Relaxed surfaces of Ag2S (Pn-3m)

Miller indices refer to the conventional cell with roughly a = 5.5 Å. A slab's termination, or an adsorbate's site, needn't be the most stable one. Unless it was free, the lattice is the bulk crystal's, which may come from another functional.

A (221) slab (48 Ag and 24 S atoms), relaxed in r2SCAN with the first 28 atoms held:
72
Lattice="12.0612 0 0 -4.8245 14.4735 0 0 0 25.1879" pbc="T T F"
Ag 9.649 3.216 10.796
Ag 8.443 6.835 10.796
Ag 7.237 10.453 10.796
Ag 6.031 14.071 10.796
S 5.428 1.809 11.245
S 3.015 9.046 11.245
Ag 7.237 0.402 11.695
Ag 6.031 4.02 11.695
Ag 4.824 7.639 11.695
Ag 3.618 11.257 11.695
S 6.634 6.232 12.144
S 4.221 13.468 12.144
Ag 3.618 1.206 12.594
Ag 2.412 4.824 12.594
Ag 1.206 8.443 12.594
Ag 0 12.061 12.594
S 10.252 3.417 13.043
S 7.84 10.654 13.043
Ag 0 2.01 13.493
Ag -1.206 5.629 13.493
Ag -2.412 9.247 13.493
Ag -3.618 12.865 13.493
S 1.809 0.603 13.942
S -0.603 7.84 13.942
Ag 8.443 2.814 14.392
Ag 7.237 6.433 14.392
Ag 6.031 10.051 14.392
Ag 4.824 13.669 14.392
S 5.848 5.349 7.874
S 3.461 13.648 7.889
Ag 10.59 0.325 8.186
S 9.847 3.097 8.387
S 6.688 10.091 8.497
Ag 5.122 12.016 8.495
Ag 8.038 4.66 8.57
Ag 6.48 7.581 8.653
Ag 5.699 3.149 9.123
Ag 8.129 1.315 9.179
Ag -0.159 4.02 9.228
Ag 4.123 5.519 9.55
Ag 4.605 9.491 9.516
Ag 1.792 12.849 9.469
S 0.697 0.349 9.563
S -1.712 7.538 9.634
Ag -2.343 13.343 10.142
S 1.943 4.768 10.294
Ag -1.084 9.719 10.295
S -0.366 12 10.27
Ag 0.145 6.437 10.628
Ag 1.48 2.313 10.798
Ag 2.304 10.802 14.324
Ag 6.135 0.355 14.804
Ag 3.064 7.466 14.783
S 0.658 12.528 14.795
S 2.566 5.108 14.917
Ag 4.623 3.883 15.008
Ag -1.536 11.791 15.482
S 3.989 9.572 15.574
Ag 0.261 0.059 15.662
S 6.464 2.544 15.709
Ag 0.381 4.43 15.764
Ag -1.296 9.007 16.017
Ag 9.816 6.045 16.125
Ag 5.495 7.802 16.188
Ag 7.305 11.879 16.51
S 5.516 13.695 16.687
Ag 10.411 1.722 16.764
S 7.334 6.367 16.799
Ag 8.171 8.598 16.895
Ag 8.311 3.676 16.968
S -2.763 10.66 17.257
S -1.33 4.039 17.419

A (221) slab (24 Ag and 12 S atoms), relaxed in r2SCAN with the first 15 atoms held:
36
Lattice="7.6282 0 0 3.8141 11.4423 0 0 0 24.7384" pbc="T T F"
S 3.814 3.178 10.346
Ag 3.814 10.171 10.796
Ag 7.628 10.171 10.796
S 7.628 5.721 11.245
Ag 5.721 6.993 11.695
Ag 9.535 6.993 11.695
S 3.814 8.264 12.144
Ag 3.814 3.814 12.594
Ag 7.628 3.814 12.594
S 7.628 10.807 13.043
Ag 1.907 0.636 13.493
Ag 5.721 0.636 13.493
S 7.628 1.907 13.942
Ag 3.814 8.9 14.392
Ag 7.628 8.9 14.392
S 3.814 7.155 7.79
Ag 3.814 10.659 7.978
Ag 5.597 8.62 8.171
Ag 9.659 8.62 8.171
S 7.628 9.933 8.386
Ag 3.814 0.944 9.241
S 7.628 0.87 9.702
Ag 3.814 5.611 9.701
Ag 7.628 7.573 9.681
Ag 1.731 2.012 11.016
Ag 5.897 2.012 11.016
S 3.814 4.583 14.772
Ag 5.791 5.88 14.933
Ag 9.466 5.88 14.933
Ag 3.814 2.297 15.507
Ag 7.628 0.118 15.645
S 7.628 7.046 15.797
S 3.814 9.246 16.709
Ag 5.999 10.303 16.658
Ag 9.258 10.303 16.658
S 3.814 0.508 17.03

A (311) slab (28 Ag and 14 S atoms), relaxed in r2SCAN with the first 16 atoms held:
42
Lattice="7.6282 0 0 3.8141 12.6499 0 0 0 24.9712" pbc="T T F"
Ag 3.814 4.6 10.859
Ag 7.628 4.6 10.859
Ag 5.721 10.925 10.859
Ag 9.535 10.925 10.859
S 3.814 6.9 11.266
S 3.814 11.5 12.079
Ag 3.814 1.15 12.486
Ag 7.628 1.15 12.486
Ag 5.721 7.475 12.486
Ag 9.535 7.475 12.486
S 7.628 3.45 12.892
S 7.628 8.05 13.705
Ag 1.907 4.025 14.112
Ag 5.721 4.025 14.112
Ag 3.814 10.35 14.112
Ag 7.628 10.35 14.112
S 3.814 8.689 7.456
S 7.628 0.787 8.144
Ag 3.814 11.05 8.146
Ag 5.693 7.361 8.273
Ag 9.563 7.361 8.273
S 7.628 5.979 8.876
S 7.628 10.272 9.538
Ag 3.814 0.004 9.584
Ag 1.599 1.701 9.598
Ag 6.03 1.701 9.598
Ag 3.814 8.949 9.93
S 3.814 2.324 10.44
Ag 7.628 7.933 10.41
S 7.628 12.626 14.531
Ag 3.814 7.017 14.561
Ag 7.628 6.001 15.041
Ag 1.599 0.599 15.373
Ag 6.03 0.599 15.373
Ag 3.814 2.296 15.388
S 3.814 4.678 15.433
S 3.814 8.97 16.095
Ag 5.749 7.589 16.699
Ag 9.507 7.589 16.699
S 7.628 1.513 16.828
Ag 7.628 3.9 16.825
S 7.628 6.261 17.515

A (110) slab (32 Ag and 16 S atoms), relaxed in r2SCAN:
48
Lattice="7.6282 0 0 0 10.7879 0 0 0 29.6564" pbc="T T F"
S 0 6.695 7.046
S 3.814 9.487 7.046
Ag 1.907 8.091 7.061
Ag 5.721 8.091 7.061
Ag 3.814 0.119 8.944
Ag 0 5.275 8.944
Ag 0 8.051 9.187
Ag 3.814 8.131 9.187
S 3.814 1.364 10.925
S 0 4.03 10.925
Ag 1.907 2.697 11.056
Ag 5.721 2.697 11.056
S 3.814 6.655 11.107
S 0 9.527 11.107
Ag 1.907 8.091 11.496
Ag 5.721 8.091 11.496
Ag 0 5.55 12.702
Ag 3.814 10.632 12.702
Ag 3.814 5.903 13.363
Ag 0 10.279 13.363
Ag 1.907 8.091 14.622
Ag 5.721 8.091 14.622
S 0 6.701 14.742
S 3.814 9.481 14.742
S 0 1.307 14.914
S 3.814 4.087 14.914
Ag 1.907 2.697 15.035
Ag 5.721 2.697 15.035
Ag 3.814 0.509 16.293
Ag 0 4.885 16.293
Ag 0 0.156 16.954
Ag 3.814 5.238 16.954
Ag 1.907 2.697 18.16
Ag 5.721 2.697 18.16
S 3.814 1.261 18.549
S 0 4.133 18.549
Ag 1.907 8.091 18.6
Ag 5.721 8.091 18.6
S 3.814 6.758 18.732
S 0 9.424 18.732
Ag 0 2.657 20.469
Ag 3.814 2.737 20.469
Ag 3.814 5.513 20.713
Ag 0 10.669 20.713
S 0 1.301 22.61
Ag 1.907 2.697 22.596
Ag 5.721 2.697 22.596
S 3.814 4.093 22.61
